Relaxed structures: Fm-3m BaS(100) on Pm-3m CsPbF3(100)

5 cells of BaS(100) on 4 of CsPbF3(100), with [031] along [010]; the film is strained by −4.9% and −4.9% in the plane and +1.9% along its normal. The learned potential PET-MAD placed the film on the substrate, for up to three pairs of terminations. DFT then relaxed up to 6 Å on each side of the interface, with the rest of the substrate held and the rest of the film rigid, and the same atoms of each slab alone.

The interface (30 Ba, 16 Cs, 48 F, 16 Pb and 30 S atoms), relaxed in r2SCAN+rVV10:
140
Lattice="9.603 0 0 0 9.603 0 0 0 50.4" pbc="T T F"
F 2.376 2.401 7.172
F 7.177 2.401 7.172
F 2.376 7.202 7.172
F 7.177 7.202 7.172
Cs 0.022 0.003 7.336
Cs 4.823 0.003 7.336
Cs 0.022 4.804 7.336
Cs 4.823 4.804 7.336
F 2.346 0.023 9.363
F 7.148 0.023 9.363
F 0.057 2.371 9.358
F 4.858 2.371 9.358
F 2.346 4.824 9.363
F 7.148 4.824 9.363
F 0.057 7.172 9.358
F 4.858 7.172 9.358
Pb 2.434 2.416 9.471
Pb 7.235 2.416 9.471
Pb 2.434 7.218 9.471
Pb 7.235 7.218 9.471
Cs 0 0 12.012
Cs 4.801 0 12.012
F 2.401 2.401 12.012
F 7.202 2.401 12.012
Cs 0 4.801 12.012
Cs 4.801 4.801 12.012
F 2.401 7.202 12.012
F 7.202 7.202 12.012
F 2.401 0 14.413
F 7.202 0 14.413
F 0 2.401 14.413
Pb 2.401 2.401 14.413
F 4.801 2.401 14.413
Pb 7.202 2.401 14.413
F 2.401 4.801 14.413
F 7.202 4.801 14.413
F 0 7.202 14.413
Pb 2.401 7.202 14.413
F 4.801 7.202 14.413
Pb 7.202 7.202 14.413
Cs 0 0 16.813
Cs 4.801 0 16.813
F 2.401 2.401 16.813
F 7.202 2.401 16.813
Cs 0 4.801 16.813
Cs 4.801 4.801 16.813
F 2.401 7.202 16.813
F 7.202 7.202 16.813
F 2.401 0 19.214
F 7.202 0 19.214
F 0 2.401 19.214
Pb 2.401 2.401 19.214
F 4.801 2.401 19.214
Pb 7.202 2.401 19.214
F 2.401 4.801 19.214
F 7.202 4.801 19.214
F 0 7.202 19.214
Pb 2.401 7.202 19.214
F 4.801 7.202 19.214
Pb 7.202 7.202 19.214
Cs 0.002 0.004 21.214
Cs 4.793 4.809 21.215
F 7.359 2.195 21.622
F 2.602 2.536 21.625
Cs 9.593 4.817 21.568
F 7.05 7.012 21.621
F 2.247 7.357 21.623
Cs 4.802 0.004 22.354
Pb 7.912 1.877 24.035
F 0.672 2.953 23.984
Pb 2.923 3.106 24.035
F 7.756 4.128 23.985
F 1.854 5.468 23.996
Pb 6.684 6.488 24.036
F 8.935 6.646 24.001
Pb 1.696 7.718 24.035
F 2.546 0.874 24.411
F 5.679 2.255 24.413
F 3.928 7.345 24.41
F 7.061 8.726 24.406
Ba 0.003 4.795 25.896
S 8.614 1.984 26.817
S 2.815 3.801 26.817
S 6.794 5.788 26.816
S 0.998 7.608 26.816
Ba 1.944 0.9 26.979
Ba 5.712 2.854 26.982
Ba 3.898 6.734 26.979
Ba 7.667 8.689 26.974
S 4.806 9.596 27.28
S 1.891 0.932 30.195
Ba 8.637 1.96 30.183
S 5.745 2.908 30.195
Ba 2.838 3.823 30.182
Ba 6.774 5.764 30.182
S 3.867 6.68 30.193
Ba 0.974 7.628 30.18
S 7.721 8.656 30.192
S 0.004 4.794 30.315
Ba 4.806 9.595 30.311
Ba 1.925 0.953 33.463
S 8.647 1.913 33.463
Ba 5.766 2.873 33.463
S 2.885 3.833 33.463
Ba 0.004 4.794 33.463
S 6.726 5.754 33.463
Ba 3.845 6.714 33.463
S 0.964 7.675 33.463
Ba 7.686 8.635 33.463
S 4.805 9.595 33.463
S 1.925 0.953 36.718
Ba 8.647 1.913 36.718
S 5.766 2.873 36.718
Ba 2.885 3.833 36.718
S 0.004 4.794 36.718
Ba 6.726 5.754 36.718
S 3.845 6.714 36.718
Ba 0.964 7.675 36.718
S 7.686 8.635 36.718
Ba 4.805 9.595 36.718
Ba 1.929 0.954 39.98
S 8.651 1.916 39.991
Ba 5.77 2.875 39.98
S 2.889 3.837 39.991
Ba 0.008 4.795 39.98
S 6.731 5.757 39.991
Ba 3.849 6.716 39.98
S 0.969 7.678 39.991
Ba 7.691 8.637 39.98
S 4.81 9.598 39.991
S 1.931 0.948 43.163
Ba 8.652 1.907 43.2
S 5.772 2.869 43.163
Ba 2.89 3.827 43.2
S 0.01 4.789 43.163
Ba 6.731 5.748 43.2
S 3.851 6.71 43.163
Ba 0.969 7.669 43.2
S 7.692 8.63 43.163
Ba 4.811 9.589 43.2

The strained slab of Fm-3m BaS(100) alone (30 Ba and 30 S atoms), relaxed in r2SCAN+rVV10:
60
Lattice="9.603 0 0 0 9.603 0 0 0 30.24" pbc="T T F"
Ba 1.929 0.949 7.022
Ba 5.77 2.87 7.026
Ba 0.009 4.79 7.026
Ba 3.85 6.71 7.026
Ba 7.691 8.631 7.019
S 8.651 1.909 7.054
S 2.89 3.83 7.058
S 6.731 5.75 7.056
S 0.969 7.671 7.054
S 4.81 9.592 7.055
S 1.927 0.95 10.222
Ba 8.649 1.91 10.245
S 5.769 2.871 10.224
Ba 2.887 3.83 10.249
S 0.006 4.791 10.224
Ba 6.729 5.752 10.247
S 3.847 6.712 10.224
Ba 0.966 7.672 10.246
S 7.689 8.633 10.219
Ba 4.808 9.593 10.246
Ba 1.924 0.951 13.498
S 8.646 1.912 13.498
Ba 5.765 2.872 13.498
S 2.884 3.832 13.498
Ba 0.003 4.793 13.498
S 6.725 5.753 13.498
Ba 3.844 6.713 13.498
S 0.963 7.673 13.498
Ba 7.686 8.634 13.498
S 4.805 9.594 13.498
S 1.924 0.951 16.753
Ba 8.646 1.912 16.753
S 5.765 2.872 16.753
Ba 2.884 3.832 16.753
S 0.003 4.793 16.753
Ba 6.725 5.753 16.753
S 3.844 6.713 16.753
Ba 0.963 7.673 16.753
S 7.686 8.634 16.753
Ba 4.805 9.594 16.753
Ba 1.928 0.953 20.015
S 8.651 1.915 20.026
Ba 5.769 2.874 20.015
S 2.889 3.835 20.026
Ba 0.008 4.794 20.015
S 6.73 5.756 20.026
Ba 3.849 6.715 20.015
S 0.968 7.677 20.026
Ba 7.69 8.636 20.015
S 4.809 9.597 20.026
S 1.93 0.947 23.198
Ba 8.651 1.906 23.235
S 5.771 2.868 23.198
Ba 2.889 3.826 23.235
S 0.009 4.788 23.198
Ba 6.731 5.747 23.235
S 3.851 6.709 23.198
Ba 0.969 7.667 23.235
S 7.692 8.629 23.198
Ba 4.81 9.588 23.235

The interface (30 Ba, 16 Cs, 48 F, 16 Pb and 30 S atoms), relaxed in r2SCAN+rVV10:
140
Lattice="9.603 0 0 0 9.603 0 0 0 50.4" pbc="T T F"
Pb 2.391 2.399 7.374
Pb 7.192 2.399 7.374
Pb 2.391 7.2 7.374
Pb 7.192 7.2 7.374
F 2.389 0.002 7.783
F 7.191 0.002 7.783
F 4.801 2.4 7.783
F 9.602 2.4 7.783
F 2.389 4.804 7.783
F 7.191 4.804 7.783
F 4.801 7.201 7.783
F 9.602 7.201 7.783
F 2.397 2.399 9.581
F 7.199 2.399 9.581
F 2.397 7.201 9.581
F 7.199 7.201 9.581
Cs 4.796 -0.001 9.722
Cs 9.597 -0.001 9.722
Cs 4.796 4.801 9.722
Cs 9.597 4.801 9.722
F 2.401 0 12.072
F 7.202 0 12.072
F 0 2.401 12.072
Pb 2.401 2.401 12.072
F 4.801 2.401 12.072
Pb 7.202 2.401 12.072
F 2.401 4.801 12.072
F 7.202 4.801 12.072
F 0 7.202 12.072
Pb 2.401 7.202 12.072
F 4.801 7.202 12.072
Pb 7.202 7.202 12.072
Cs 0 0 14.473
Cs 4.801 0 14.473
F 2.401 2.401 14.473
F 7.202 2.401 14.473
Cs 0 4.801 14.473
Cs 4.801 4.801 14.473
F 2.401 7.202 14.473
F 7.202 7.202 14.473
F 2.401 0 16.873
F 7.202 0 16.873
F 0 2.401 16.873
Pb 2.401 2.401 16.873
F 4.801 2.401 16.873
Pb 7.202 2.401 16.873
F 2.401 4.801 16.873
F 7.202 4.801 16.873
F 0 7.202 16.873
Pb 2.401 7.202 16.873
F 4.801 7.202 16.873
Pb 7.202 7.202 16.873
Cs 0 0 19.274
Cs 4.801 0 19.274
F 2.401 2.401 19.274
F 7.202 2.401 19.274
Cs 0 4.801 19.274
Cs 4.801 4.801 19.274
F 2.401 7.202 19.274
F 7.202 7.202 19.274
F 4.659 2.381 21.197
F 7.221 4.659 21.198
F 2.383 4.944 21.189
F 4.945 7.219 21.19
F 2.326 0.155 21.488
F 9.452 2.319 21.493
F 0.156 7.279 21.494
F 7.285 9.45 21.499
Pb 7.124 2.397 21.625
Pb 2.399 2.48 21.625
Pb 7.202 7.122 21.629
Pb 2.481 7.2 21.628
Cs 0.027 0.006 23.55
Cs 4.812 0.002 23.453
Cs 4.792 4.788 23.455
Cs 9.59 4.798 23.452
F 2.312 6.279 23.95
F 6.275 7.265 23.95
F 3.292 2.303 23.954
F 7.272 3.295 23.954
S 6.708 0.866 26.63
Ba 3.763 1.963 26.576
S 0.867 2.856 26.626
Ba 7.605 3.761 26.575
Ba 1.966 5.803 26.572
S 8.701 6.707 26.628
Ba 5.805 7.602 26.571
S 2.857 8.701 26.624
S 4.785 4.783 26.891
Ba 9.583 9.582 27.135
Ba 6.661 0.945 29.93
S 3.797 1.902 29.923
Ba 0.948 2.905 29.929
S 7.664 3.794 29.923
S 1.905 5.769 29.921
Ba 8.62 6.658 29.929
S 5.772 7.661 29.921
Ba 2.908 8.618 29.928
Ba 4.785 4.782 29.979
S 9.586 9.583 30.108
S 6.705 0.94 33.205
Ba 3.824 1.901 33.205
S 0.943 2.861 33.205
Ba 7.665 3.821 33.205
S 4.784 4.782 33.205
Ba 1.903 5.742 33.205
S 8.625 6.702 33.205
Ba 5.745 7.662 33.205
S 2.864 8.623 33.205
Ba 9.586 9.583 33.205
Ba 6.705 0.94 36.459
S 3.824 1.901 36.459
Ba 0.943 2.861 36.459
S 7.665 3.821 36.459
Ba 4.784 4.782 36.459
S 1.903 5.742 36.459
Ba 8.625 6.702 36.459
S 5.745 7.662 36.459
Ba 2.864 8.623 36.459
S 9.586 9.583 36.459
S 6.71 0.943 39.733
Ba 3.828 1.902 39.721
S 0.948 2.864 39.733
Ba 7.67 3.823 39.721
S 4.789 4.785 39.733
Ba 1.908 5.743 39.721
S 8.63 6.705 39.733
Ba 5.749 7.664 39.721
S 2.868 8.626 39.733
Ba 9.59 9.585 39.721
Ba 6.71 0.934 42.942
S 3.83 1.896 42.905
Ba 0.948 2.855 42.942
S 7.671 3.817 42.905
Ba 4.79 4.776 42.942
S 1.91 5.737 42.905
Ba 8.631 6.696 42.942
S 5.751 7.658 42.905
Ba 2.869 8.617 42.942
S 9.592 9.579 42.905
